Relaxed surfaces of SbFeMn2Rh4 (I4/mmm)

Miller indices refer to the conventional cell with roughly a = 6.2 Å, c = 6.2 Å. A slab's termination, or an adsorbate's site, needn't be the most stable one. Unless it was free, the lattice is the bulk crystal's, which may come from another functional.

A (101) slab (3 Fe, 6 Mn, 12 Rh and 3 Sb atoms, net moment 42.4 μB), relaxed in r2SCAN with the first 8 atoms held:
24
Lattice="5.3446 0 0 1.773 5.0419 0 0 0 25.243" pbc="T T F"
Mn 0.013 0.009 11.531
Rh 2.685 0.009 11.531
Rh 0.899 2.53 11.531
Sb 3.572 2.53 11.531
Fe 1.799 1.274 13.712
Rh 4.471 1.274 13.712
Rh 2.685 3.795 13.712
Mn 5.357 3.795 13.712
Sb 0.039 0.028 6.964
Mn 3.548 2.514 7.17
Rh 6.216 2.563 7.361
Rh 4.48 5.014 7.361
Rh 4.474 1.243 9.371
Mn 1.788 1.267 9.357
Rh 2.656 3.808 9.371
Fe 5.352 3.792 9.356
Sb 0.016 0.011 15.907
Rh 2.684 0.022 15.863
Rh 0.912 2.525 15.863
Mn 3.577 2.534 15.887
Rh 4.477 1.306 17.936
Rh 2.717 3.79 17.936
Fe 5.337 3.78 18.025
Mn 1.831 1.297 18.176

A (110) slab (3 Fe, 6 Mn, 12 Rh and 3 Sb atoms, net moment 42.7 μB), relaxed in r2SCAN with the first 8 atoms held:
24
Lattice="5.3446 0 0 -1.7986 5.0329 0 0 0 25.2627" pbc="T T F"
Rh 0.887 1.258 11.539
Mn 3.559 1.258 11.539
Mn -0.013 3.775 11.539
Rh 2.66 3.775 11.539
Sb 0 0 13.724
Rh 2.672 0 13.724
Rh -0.899 2.516 13.724
Fe 1.773 2.516 13.724
Mn 3.547 1.266 7.09
Mn -0.001 3.767 7.09
Rh 0.842 1.195 7.347
Rh 2.704 3.838 7.347
Sb 1.773 2.516 9.346
Fe 0 0 9.361
Rh 2.672 0 9.378
Rh -0.899 2.516 9.378
Rh 0.9 1.277 15.886
Mn 3.555 1.261 15.901
Mn -0.009 3.772 15.901
Rh 2.646 3.756 15.886
Rh 2.672 0 17.938
Rh -0.899 2.516 17.938
Fe 0 0 17.993
Sb 1.773 2.516 18.304

A (112) slab (5 Fe, 10 Mn, 20 Rh and 5 Sb atoms, net moment 70.5 μB), relaxed in r2SCAN with the first 12 atoms held:
40
Lattice="5.3446 0 0 0 8.7381 0 0 0 26.9222" pbc="T T F"
Sb 1.799 0 12.203
Rh 4.471 0 12.203
Fe 1.799 4.369 12.203
Rh 4.471 4.369 12.203
Rh 0.912 2.185 13.461
Mn 3.584 2.185 13.461
Rh 0.912 6.554 13.461
Mn 3.584 6.554 13.461
Fe 0.026 0 14.719
Rh 2.698 0 14.719
Sb 0.026 4.369 14.719
Rh 2.698 4.369 14.719
Sb 0.093 0 7.116
Rh 2.737 0 7.474
Mn 1.788 2.209 8.428
Mn 1.788 6.529 8.428
Rh 4.494 2.034 8.61
Rh 4.494 6.704 8.61
Sb 3.608 4.369 9.383
Rh 0.936 0 9.737
Fe 3.589 0 9.767
Rh 0.946 4.369 9.778
Mn 0.02 2.201 10.969
Rh 2.686 2.233 10.976
Mn 0.02 6.537 10.969
Rh 2.686 6.505 10.976
Rh 4.483 2.186 15.95
Rh 4.483 6.552 15.95
Mn 1.796 2.205 15.976
Mn 1.796 6.534 15.976
Rh 0.853 0 17.159
Sb 3.545 0 17.202
Rh 0.911 4.369 17.21
Fe 3.575 4.369 17.38
Rh 2.67 2.15 18.344
Rh 2.67 6.588 18.344
Mn 0.022 2.313 18.558
Mn 0.022 6.425 18.558
Fe 1.741 0 19.537
Rh 4.569 0 19.503

A (312) slab (7 Fe, 14 Mn, 28 Rh and 7 Sb atoms, net moment 98.1 μB), relaxed in r2SCAN with the first 20 atoms held:
56
Lattice="5.3446 0 0 1.7475 13.3295 0 0 0 25.8876" pbc="T T F"
Rh 0.887 5.246 11.294
Mn 3.559 5.246 11.294
Mn 1.76 11.911 11.294
Rh 4.433 11.911 11.294
Rh 0.899 0.964 12.119
Sb 3.572 0.964 12.119
Fe 1.773 7.629 12.119
Rh 4.445 7.629 12.119
Mn 1.786 3.346 12.944
Rh 4.458 3.346 12.944
Rh 2.66 10.011 12.944
Mn 5.332 10.011 12.944
Rh 2.672 5.728 13.769
Sb 5.345 5.728 13.769
Fe 3.546 12.393 13.769
Rh 6.218 12.393 13.769
Rh 2.685 1.446 14.593
Mn 5.357 1.446 14.593
Mn 3.559 8.11 14.593
Rh 6.231 8.11 14.593
Sb 0.01 0.064 7.131
Rh 4.443 13.29 7.444
Mn 3.498 2.385 7.992
Mn 1.747 9.085 8.024
Rh 0.799 2.379 8.229
Rh 4.509 9.246 8.18
Sb 1.781 4.838 8.626
Fe 5.376 11.45 8.797
Rh 2.582 11.49 8.868
Rh 4.443 4.669 8.981
Mn 5.323 7.127 9.526
Mn 1.766 0.5 9.683
Rh 4.439 0.509 9.689
Rh 2.628 7.131 9.72
Rh 2.633 2.892 10.503
Fe 5.326 2.886 10.506
Sb 3.541 9.527 10.471
Rh 6.234 9.501 10.516
Rh 0.906 3.819 15.387
Fe 3.594 3.819 15.397
Sb 1.803 10.482 15.398
Rh 4.46 10.494 15.378
Rh 4.474 6.246 16.199
Rh 2.712 12.865 16.174
Mn 5.361 12.869 16.194
Mn 1.794 6.269 16.357
Rh 2.692 8.619 16.941
Rh 4.572 1.869 17.032
Fe 5.295 8.534 17.04
Sb 1.847 1.966 17.261
Rh 2.787 4.303 17.598
Rh 6.21 10.93 17.712
Mn 5.401 4.409 17.82
Mn 3.593 10.872 17.969
Fe 1.776 13.161 18.514
Rh 4.438 13.216 18.47

A (101) slab (2 Fe, 4 Mn, 8 Rh and 2 Sb atoms, net moment 26.6 μB), relaxed in RPBE with the first 8 atoms held:
16
Lattice="5.4119 0 0 1.8002 5.1037 0 0 0 20.9664" pbc="T T F"
Mn 5.459 3.863 5.828
Fe 1.781 1.261 5.953
Rh 4.551 1.276 6.059
Rh 2.717 3.867 6.059
Mn 0.006 0.004 8.129
Rh 2.712 0.004 8.129
Rh 0.906 2.556 8.129
Sb 3.612 2.556 8.129
Rh 4.53 1.249 10.323
Mn 1.809 1.28 10.314
Fe 5.413 3.831 10.308
Rh 2.685 3.857 10.323
Rh 6.294 2.58 12.332
Rh 4.527 5.078 12.332
Mn 3.589 2.54 12.528
Sb 0.027 0.019 12.756

A (101) slab with O added as an adsorbate (2 Fe, 4 Mn, 1 O, 8 Rh and 2 Sb atoms, net moment 26.1 μB), relaxed in RPBE with the first 8 atoms held:
17
Lattice="5.4119 0 0 1.8002 5.1037 0 0 0 20.9664" pbc="T T F"
Sb 0.027 0.019 5.704
Mn 3.59 2.54 5.91
Rh 6.296 2.58 6.111
Rh 4.527 5.079 6.111
Mn 1.806 1.278 8.129
Rh 4.512 1.278 8.129
Rh 2.706 3.83 8.129
Fe 5.412 3.83 8.129
Mn 0.006 0 10.318
Rh 0.906 2.547 10.281
Sb 3.602 2.58 10.321
Rh 4.51 5.101 10.35
Rh 4.446 1.238 12.346
Rh 2.817 3.989 12.427
Fe 1.772 1.323 12.602
Mn 5.473 3.816 12.661
O 1.444 2.924 13.594
